Relaxed structures: amorphous As26Se41Te33

A learned potential made each cell by melting and quenching, and DFT then relaxed it at 0 K.

A cell of the glass, with its volume free (As26Se41Te33), relaxed in r2SCAN+rVV10:
100
Lattice="14.7188 0 0 0 14.7188 0 0 0 14.7188" pbc="T T T"
As 0.089 14.366 0.079
As 2.509 7.474 0.186
Te 6.071 0.523 0.438
Se 7.611 6.419 0.453
As 12.163 1.869 0.651
As 10.836 6.047 0.689
Se 13.477 8.239 0.736
Te 6.263 8.539 0.817
Se 1.284 5.593 0.92
As 0.906 9.351 1.027
Te 14.695 1.986 1.424
Se 3.179 13.347 1.644
Te 3.834 10.837 1.852
Se 14.176 12.827 1.853
Se 12.526 4.841 1.97
Se 4.091 7.775 2.089
Se 9.061 5.986 2.339
As 14.185 6.573 2.29
Te 11.08 0.221 2.38
Te 7.735 12.516 2.561
Te 8.081 1.843 2.787
Te 9.553 10.508 3.111
Te 5.084 4.971 3.203
As 1.417 12.988 3.252
Se 1.594 0.694 3.804
Te 5.605 2.343 3.92
Se 11.277 8.085 4.21
As 5.03 11.059 4.29
As 10.144 1.581 4.442
Se 1.386 3.972 4.517
As 2.23 6.252 4.529
Se 6.179 8.962 4.503
Se 13.983 10.348 4.581
As 12.328 12.141 4.743
As 7.571 13.616 4.923
As 14.16 0.962 5.197
As 8.35 9.688 5.303
Te 11.017 5.698 5.364
Te 3.682 14.331 5.351
Se 4.434 5.945 5.491
Se 3.003 10.466 5.518
Se 9.794 14.242 5.661
Te 8.318 5.745 5.906
Se 14.115 13.414 5.902
As 12.562 9.024 6.026
Se 0.805 7.321 6.165
Se 7.516 11.704 6.379
As 0.321 4.051 6.708
Se 11.367 11.049 6.706
Te 11.527 2.95 6.882
Se 0.485 1.678 7.226
Te 3.26 12.328 7.245
Te 4.865 1.79 7.252
Te 8.737 3.33 7.688
Se 2.129 4.554 8.212
Se 7.633 7.7 8.177
As 1.489 6.872 8.47
Se 3.813 7.441 8.521
Te 6.007 4.095 8.678
As 7.561 14.241 8.748
Se 9.901 7.281 8.893
Te 12.055 0.139 9.197
Te 12.587 4.206 9.153
Se 3.865 0.677 9.318
Te 3.786 9.925 9.388
Te 14.192 13.132 9.351
Se 8.885 1.33 9.606
Te 6.872 9.71 9.668
Se 8.983 12.493 9.703
Se 12.82 8.218 9.769
As 10.651 9.292 9.976
Se 1.209 10.352 10.064
As 5.836 14.684 10.597
Se 4.869 12.446 10.761
Se 6.43 3.231 11.036
Se 11.354 3.022 11.054
As 10.535 13.751 11.05
Te 1.153 14.049 11.476
Te 2.131 3.599 11.578
Te 12.34 11.842 11.574
As 5.107 5.12 11.828
Te 0.062 1.806 11.899
As 10.657 5.163 11.946
Se 7.125 6.406 11.918
Se 0.826 7.312 12.052
As 1.983 9.414 12.138
As 13.212 8.007 12.178
Se 10.105 8.616 12.3
Te 6.125 8.743 12.295
Se 12.919 5.636 12.626
Te 4.866 11.853 13.252
Te 3.859 0.66 13.431
Te 7.661 11.652 13.522
Te 8.128 14.474 13.533
Te 10.794 10.701 13.685
Se 0.728 10.728 13.776
As 2.959 3.093 14.031
Se 12.52 14.585 13.981
Se 9.899 4.241 14.079
Se 4.939 4.464 14.147

A cell of the glass, with its volume free (As26Se41Te33), relaxed in r2SCAN+rVV10:
100
Lattice="14.7849 0 0 0 14.7849 0 0 0 14.7849" pbc="T T T"
As 10.652 10.993 0.159
Se 4.314 1.644 0.441
Se 0.885 2.184 0.398
Se 4.358 5.738 0.378
Se 8.608 5.849 0.612
Se 8.846 9.37 0.593
Se 13.592 13.774 0.58
As 6.746 1.673 0.837
Te 14.432 5.853 0.883
Te 12.085 4.301 1.051
As 10.331 7.46 1.08
Se 9.613 12.91 1.067
Se 5.459 13.037 1.216
Se 2.061 13.541 1.6
Se 9.872 2.388 1.723
Te 3.932 9.682 1.87
Se 6.441 3.644 2.159
Te 14.34 10.193 2.242
As 4.046 14.751 2.175
As 8.741 4.308 2.53
Se 5.55 7.829 2.688
Te 0.14 14.649 2.96
Te 12.529 2.687 3.29
Te 12.657 12.098 3.401
Se 10.546 7.326 3.485
As 2.151 6.22 3.591
Se 0.193 3.348 3.91
Te 10.119 11.152 3.949
Se 5.076 10.963 4.058
As 8.304 6.98 4.245
As 14.655 5.669 4.425
Te 2.056 8.618 4.627
Se 8.365 0.589 4.827
Se 3.733 4.885 4.804
As 5.401 8.777 4.955
As 4.977 13.783 4.956
Se 2.617 13.072 5.271
Te 1.603 0.648 5.372
Se 7.824 9.015 5.443
Se 4.866 1.232 5.819
Te 10.666 1.494 6.022
Se 9.02 5.506 6.052
Se 11.727 8.526 6.415
As 10.625 10.682 6.469
Te 12.716 12.264 6.659
As 7.03 0.55 6.758
Se 0.227 5.591 6.82
Se 6.264 12.943 6.822
Te 1.307 11.155 7.129
As 3.784 5.324 7.179
Te 1.166 7.999 7.242
Se 12.985 2.646 7.363
Se 5.899 4.149 7.432
As 7.297 6.158 7.576
Se 2.471 3.48 8.082
As 9.687 0.352 8.176
Te 0.47 14.329 8.325
As 3.559 10.801 8.426
As 10.168 4.037 8.744
Te 11.342 7.77 8.847
Te 4.036 13.568 9.024
As 13.76 1.606 9.25
Se 8.629 2.253 9.255
Te 8.724 9.515 9.315
Te 12.087 12.168 9.427
Se 8.587 5.682 9.576
Se 13.456 9.079 9.647
Te 4.168 2.582 9.817
Se 6.35 10.662 9.846
Te 11.564 0.114 10.046
Se 2.296 9.889 10.222
Te 3.736 7.738 10.383
Se 6.062 14.339 10.474
Te 0.125 12.825 10.687
As 7.458 12.419 11.037
Te 11.126 3.517 11.136
As 2.516 13.892 11.246
Se 13.077 5.149 11.278
Se 5.527 5.262 11.531
Te 2.256 1.828 11.66
Te 11.307 7.006 12.048
As 12.816 9.231 11.994
Te 9.116 9.355 12.079
Te 1.752 4.887 12.196
As 4.785 8.922 12.453
Se 10.376 11.636 12.574
Se 8.78 0.39 12.745
Se 13.024 1.387 12.713
Te 6.703 7.174 12.778
Se 0.108 8.739 13.035
Se 3.258 12.636 13.095
Te 7.599 2.57 13.285
As 4.055 4.251 13.282
Se 6.773 11.8 13.298
As 5.39 13.705 13.679
As 0.064 0.34 13.768
As 14.559 3.904 13.917
Te 10.93 14.607 14.236
Te 14.575 11.04 14.324
Te 3.113 7.82 14.39

A cell of the glass, with its volume free (As26Se41Te33), relaxed in r2SCAN+rVV10:
100
Lattice="14.6799 0 0 0 14.6799 0 0 0 14.6799" pbc="T T T"
Se 6.417 0.744 0.022
Se 4.657 2.297 0.218
As 8.014 2.62 0.343
Te 6.868 10.635 0.368
As 3.804 12.756 0.483
Te 11.941 5.438 0.644
As 1.039 10.837 0.636
Se 9.4 5.605 0.749
As 12.271 9.449 0.909
Se 14.584 3.569 1.351
Se 0.28 7.775 1.435
As 2.898 5.26 1.469
Se 4.657 6.85 1.497
Se 3.293 10.639 1.521
Te 10.286 14.156 1.873
Te 14.451 12.642 2.095
Se 9.373 1.916 2.177
As 12.583 7.392 2.356
Te 10.675 10.784 2.526
Te 6.427 13.556 2.523
As 1.214 1.62 2.712
As 12.765 3.161 2.867
As 1.189 6.244 3.02
Te 9.742 7.105 3.317
Se 3.883 4.138 3.392
As 9.353 4.492 3.842
Se 2.492 14.079 3.762
As 6.847 4.92 3.907
Se 2.447 8.112 3.926
Se 13.933 1.207 3.969
Te 6.267 1.371 3.965
Te 12.934 11.389 4.035
Se 1.992 3.175 4.408
Se 7.058 11.874 4.472
Se 13.125 4.814 4.629
Se 6.568 7.163 4.831
Se 2.958 11.302 5.243
Te 3.974 0.609 5.341
Te 10.212 14.052 5.682
Se 6.195 3.637 5.794
Te 14.264 8.676 5.918
Te 10.357 7.53 6.003
Te 3.372 7.054 6.057
Se 9.46 3.891 6.153
Te 11.999 3.31 6.33
As 1.048 12.14 6.503
Se 10.975 10.542 6.689
Te 6.177 12.803 6.652
As 7.887 6.893 6.825
Te 4.251 9.744 6.77
Te 8.08 0.139 7.155
Te 0.831 6.466 7.158
Te 11.907 12.861 7.58
Se 7.304 8.95 7.925
As 12.525 9.135 7.925
Se 1.983 13.916 7.856
Se 2.081 2.943 7.978
As 1.215 10.432 8.313
Se 13.974 0.631 8.598
Te 4.395 2.866 9.007
Se 4.686 6.002 9.007
Se 11.729 1.313 9.215
Se 13.671 10.892 9.187
Te 4.931 0.047 9.308
As 6.958 5.555 9.527
Se 13.921 4.195 9.8
As 0.676 2.264 9.876
Se 10.034 4.065 10.014
Te 6.304 11.781 9.96
Te 2.13 12.212 10.034
As 7.476 7.918 10.116
Te 10.091 7.493 10.231
Se 14.563 7.806 10.268
Te 10.381 10.241 10.313
Te 3.671 8.219 10.499
Te 8.367 13.296 10.668
As 1.721 6.373 10.821
As 12.093 3.015 10.868
Te 6.947 1.057 10.991
Se 2.279 10.08 11.953
Se 3.036 0.355 12.176
Te 6.925 5.136 12.208
As 9.502 4.531 12.348
As 0.19 8.903 12.416
Se 14.106 1.01 12.465
As 4.21 2.467 12.462
Se 2.105 3.585 12.851
As 10.36 10.718 12.931
As 11.304 14.037 12.903
Se 9.32 2.179 13.025
Se 12.458 11.908 13.107
Se 1.196 6.803 13.164
Se 5.441 12.026 13.453
Te 4.429 7.502 13.619
As 1.425 1.375 13.722
Te 7.111 8.208 13.691
Se 10.942 8.547 13.794
Se 1.656 12.775 13.959
Se 9.323 13.571 14.302
Te 12.613 0.766 14.673

A cell of the glass, with its volume free (As26Se41Te33), relaxed in r2SCAN+rVV10:
100
Lattice="14.6425 0 0 0 14.6425 0 0 0 14.6425" pbc="T T T"
Se 14.24 2.904 0.3
Te 10.094 12.285 0.515
Te 6.401 13.079 0.596
Te 10.462 4.581 0.721
As 11.447 8.889 0.874
As 7.972 2.642 1.007
As 2.932 11.87 1.225
Te 13.531 5.423 1.412
Te 7.501 10.721 1.535
As 3.555 6.614 1.588
Se 1.14 10.252 1.622
Se 12.169 11.172 1.618
Se 14.003 13.958 1.61
Se 10.116 14.596 1.59
Se 6.056 1.687 2.236
As 14.572 1.685 2.271
Se 5.126 9.825 2.435
Se 12.813 7.938 2.529
Se 4.832 4.893 2.587
As 7.018 6.65 2.724
As 6.988 14.215 2.925
Te 2.64 13.809 2.977
Se 8.947 8.321 3.333
Se 12.479 2.277 3.389
Te 1.001 5.238 3.455
Te 2.109 9.347 3.754
Se 8.198 4.937 3.887
As 10.223 6.408 4.017
Te 4.981 13.43 4.462
Te 5.32 7.44 4.729
Te 9.502 12.315 4.76
Te 6.172 10.192 4.866
Se 12.929 13.916 4.851
Te 2.246 2.205 5.173
Te 14.567 6.946 5.316
Se 0.711 11.046 5.347
As 13.066 1.569 5.632
Te 5.671 4.152 5.805
Te 11.04 10.7 6.235
Se 10.764 1.962 6.308
Se 10.415 6.963 6.31
Te 7.733 13.664 6.47
Te 3.04 4.268 6.823
Te 12.682 5.456 6.788
As 6.934 6.786 6.76
Se 4.536 10.722 6.83
Te 13.202 12.436 6.89
Te 2.403 0.249 7.145
As 1.412 9.769 7.258
Se 7.787 9.095 7.434
Te 7.529 3.066 7.691
Se 0.063 3.834 7.877
Se 10.599 0.452 8.11
Se 13.85 9.203 8.069
Te 4.871 0.382 8.326
Se 5.058 7.127 8.283
As 5.726 9.471 8.635
Se 1.902 11.619 8.82
Se 14.152 0.336 8.871
As 8.277 5.325 8.879
Te 8.213 12.15 8.946
Te 10.476 4.127 9.58
As 12.185 1.461 9.673
Te 5.275 2.784 9.811
As 1.182 1.879 9.856
As 14.5 5.093 9.894
Se 2.241 5.706 9.997
As 2.305 8.07 9.996
As 9.819 7.797 10.081
As 14.548 8.731 10.311
Se 7.406 14.13 10.346
Te 11.17 9.946 10.448
As 0.96 10.937 10.92
Se 6.926 5.513 10.971
Se 13.608 12.323 11.059
As 5.317 13.193 11.207
Se 1.911 0.009 11.265
Se 14.434 3.202 11.42
Te 11.223 6.049 11.531
Te 7.634 8.468 11.461
Se 3.431 3.199 11.617
Te 11.285 14.597 11.643
Te 8.689 11.053 11.85
Se 2.571 8.527 12.388
Se 6.069 11.375 12.623
As 8.452 4.624 12.724
Se 5.43 0.394 12.755
As 3.93 6.537 12.847
As 3.154 1.2 12.951
Se 10.657 2.008 13.125
Se 12.586 8.32 13.412
Se 13.336 11.826 13.358
Se 6.583 3.571 13.938
Te 0.133 6.956 13.94
Se 2.134 12.863 13.856
As 14.523 13.893 13.935
As 8.926 0.736 14.241
Se 2.588 5.228 14.438
Te 8.781 6.558 14.555
Se 5.142 7.653 14.605

A cell of the glass, with its volume free (As26Se41Te33), relaxed in r2SCAN+rVV10:
100
Lattice="14.7072 0 0 0 14.7072 0 0 0 14.7072" pbc="T T T"
Se 10.972 1.456 0.081
Se 14.493 2.847 0.218
Te 14.165 13.165 0.228
Se 12.088 9.732 0.456
Te 5.781 4.34 0.611
As 3.841 8.768 0.628
As 2.161 2.919 0.673
Se 2.786 0.593 0.756
Se 2.87 10.95 0.876
Te 8.76 13.163 0.918
Se 9.366 6.575 1.02
Te 7.273 8.015 1.289
As 0.33 8.535 1.341
Se 2.387 7.413 1.978
Se 13.678 6.652 2.091
Te 6.965 0.14 2.192
Se 11.389 4.199 2.308
Se 5.758 6.2 2.344
Te 13.373 0.018 2.352
As 10.33 2.004 2.362
Te 4.787 11.762 2.44
Te 7.98 3.211 2.75
As 12.363 10.186 2.852
As 3.326 0.982 3.1
Se 2.046 3.035 3.136
As 9.489 5.422 3.151
Se 0.042 10.059 3.213
As 11.981 7.755 3.359
Te 8.989 10.896 3.438
Se 12.88 13.125 4.296
Se 1.796 14.208 4.314
Te 4.859 9.837 4.375
Te 10.284 13.103 4.671
Te 7.065 13.838 4.807
As 13.481 4.346 4.894
Te 9.273 8.506 4.931
Se 12.478 2.158 5.126
As 13.24 7.943 5.477
As 3.55 13.33 5.774
Se 4.786 1.83 5.854
Te 2.723 10.828 5.858
Te 1.583 7.663 6.042
As 7.157 1.556 6.1
Se 0.772 4.102 6.253
Te 12.01 5.815 6.523
Te 11.884 9.975 6.485
As 4.479 4.12 6.749
Se 6.798 4.749 6.763
Se 4.017 7.284 6.905
Te 0.978 1.102 7.053
Te 14.12 11.527 7.19
Te 7.772 8.383 7.253
Se 6.672 11.961 7.366
Te 12.567 1.329 7.546
Se 10.06 2.388 7.716
Te 2.268 13.528 8.085
Se 6.915 0.747 8.37
As 0.391 7.819 8.443
As 14.495 4.186 8.461
Te 8.603 10.696 8.45
As 4.815 11.446 8.86
Se 4.483 3.654 9.155
As 6.872 3.991 9.154
Se 1.266 2.432 9.299
As 3.837 7.691 9.312
Se 2.022 9.268 9.42
As 9.022 1.209 9.506
Se 1.26 5.838 9.496
Se 10.078 13.662 9.521
Se 13.893 11.609 9.74
Se 5.516 9.333 9.844
Se 6.884 6.262 10.106
Se 10.22 5.9 10.39
Te 13.798 14.092 10.45
Se 5.722 12.825 10.608
Te 10.541 8.384 10.68
Se 3.258 0.582 11.09
As 12.343 5.013 11.248
Se 11.321 2.81 11.492
As 11.349 13.983 11.549
Te 6.26 2.942 12.035
Te 2.167 13.126 11.998
Te 13.884 8.933 12.058
Se 11.574 11.663 12.243
Te 0.034 2.508 12.31
Se 7.818 10.87 12.348
Se 2.622 2.413 12.438
As 6.912 5.556 12.398
As 4.424 11.814 12.37
Te 2.897 8.368 12.89
Te 8.707 8.503 12.858
Se 1.094 10.356 13.05
Se 8.194 1.606 13.127
Te 4.349 5.671 13.184
Te 0.12 6.592 13.303
As 9.947 3.196 13.477
Se 12.337 5.811 13.489
Se 5.567 13.233 13.95
As 6.983 11.4 14.592
As 11.772 12.069 14.641
